Relaxed surfaces of BiScS2 (P21/m)

Miller indices refer to the conventional cell with roughly a = 6.4 Å, b = 3.7 Å, c = 8.7 Å, beta = 104.7°. A slab's termination, or an adsorbate's site, needn't be the most stable one. Unless it was free, the lattice is the bulk crystal's, which may come from another functional.

A (100) slab (6 Bi, 12 S and 6 Sc atoms), relaxed in r2SCAN:
24
Lattice="3.7037 0 0 0 8.6814 0 0 0 31.7191" pbc="T T F"
S 2.778 5.663 7.416
Sc 0.926 7.157 8.286
Bi 2.778 3.319 8.615
S 2.778 0.21 8.653
S 0.926 6.596 10.668
Sc 2.778 8.304 11.166
Bi 0.926 3.929 11.338
S 0.926 1.224 11.847
S 2.778 7.481 13.616
Sc 0.926 0.42 14.314
Bi 2.778 4.8 14.42
S 2.778 2.065 14.997
S 0.926 8.234 16.723
Bi 0.926 5.499 17.299
Sc 2.778 1.197 17.405
S 0.926 2.818 18.103
S 2.778 0.393 19.872
Bi 2.778 6.37 20.381
Sc 0.926 1.995 20.553
S 2.778 3.703 21.051
S 0.926 1.407 23.066
Bi 0.926 6.98 23.104
Sc 2.778 3.142 23.433
S 0.926 4.636 24.303

A (101) slab (6 Bi, 12 S and 6 Sc atoms), relaxed in r2SCAN:
24
Lattice="3.7037 0 0 0 12.0248 0 0 0 26.6223" pbc="T T F"
S 2.778 9.968 7.391
S 2.778 6.539 7.812
Sc 0.926 8.334 7.951
Bi 0.926 2.928 8.208
S 0.926 0.716 9.586
Sc 2.778 10.854 9.724
Bi 2.778 4.992 9.979
S 0.926 9.167 10.283
S 2.778 2.882 11.948
Sc 0.926 1.147 12.211
S 2.778 11.383 12.312
Bi 0.926 7.189 12.373
Bi 2.778 9.425 14.25
S 0.926 5.232 14.31
Sc 2.778 3.443 14.412
S 0.926 1.708 14.674
S 2.778 7.447 16.339
Bi 0.926 11.623 16.644
Sc 0.926 5.76 16.899
S 2.778 3.874 17.036
Bi 2.778 1.661 18.414
Sc 2.778 8.281 18.671
S 0.926 10.075 18.81
S 0.926 6.646 19.232

A (11-1) slab (8 Bi, 16 S and 8 Sc atoms), relaxed in r2SCAN with the first 16 atoms held:
32
Lattice="7.4074 0 0 3.6603 8.6628 0 0 0 25.6559" pbc="T T F"
S 6.467 7.403 10.603
S 10.113 7.433 10.561
Bi 2.591 4.716 11.176
Sc 0.929 0.349 11.285
Sc 4.627 0.434 11.26
Bi 6.625 4.729 11.369
S 2.749 2.043 11.943
S 6.511 2.012 11.985
S 4.615 8.185 13.713
S 8.261 8.216 13.671
Bi 8.146 5.498 14.287
Sc 6.485 1.131 14.396
Sc 2.775 1.216 14.371
Bi 4.773 5.512 14.48
S 4.659 2.794 15.095
S 8.305 2.825 15.053
S 8.299 6.646 7.348
S 4.538 6.647 7.372
Sc 10.124 8.165 8.234
Sc 6.426 8.08 8.26
Bi 8.397 4.194 8.405
Bi 4.334 4.235 8.5
S 4.588 1.177 8.747
S 0.94 1.161 8.779
S 2.764 0.404 16.877
S 6.523 0.388 16.909
Bi 3.03 5.992 17.156
Bi 6.374 6.034 17.251
Sc 0.938 2.148 17.396
Sc 4.648 2.063 17.422
S 2.826 3.581 18.284
S 6.472 3.582 18.308

A (11-3) slab (10 Bi, 20 S and 10 Sc atoms), relaxed in r2SCAN with the first 8 atoms held:
40
Lattice="7.4074 0 0 -0.0433 11.9712 0 0 0 24.475" pbc="T T F"
S 0.955 9.752 12.004
S 4.601 9.757 11.952
Bi 2.634 1.956 12.158
Sc 6.478 8.027 12.205
Bi 6.668 2.068 12.317
Sc 2.781 7.968 12.27
S 0.897 6.243 12.471
S 4.658 6.238 12.523
S 0.91 4.895 7.457
S 4.618 4.897 7.532
S 4.614 1.447 7.714
Bi 6.095 9.443 7.941
S 0.908 1.47 7.969
Sc 2.764 3.234 7.959
Sc 6.466 3.23 7.968
Bi 3.036 9.449 7.999
S 6.421 7.513 9.645
S 2.811 7.497 9.685
Bi 4.605 11.554 9.678
Sc 0.91 5.719 9.831
Sc 4.622 5.643 9.939
Bi 0.833 0.151 10.274
S 2.727 3.993 10.327
S 6.506 3.988 10.337
S 2.796 0.036 14.137
S 6.575 0.031 14.148
Bi 1.062 3.873 14.201
Sc 4.638 10.352 14.536
Sc 0.942 10.276 14.644
Bi 4.654 4.441 14.797
S 2.838 8.482 14.83
S 6.448 8.498 14.79
Sc 2.836 0.794 16.506
Sc 6.539 0.789 16.516
S 0.987 2.554 16.506
Bi 6.224 6.546 16.476
Bi 3.164 6.552 16.534
S 4.689 2.577 16.761
S 4.641 11.098 16.943
S 0.942 11.1 17.018
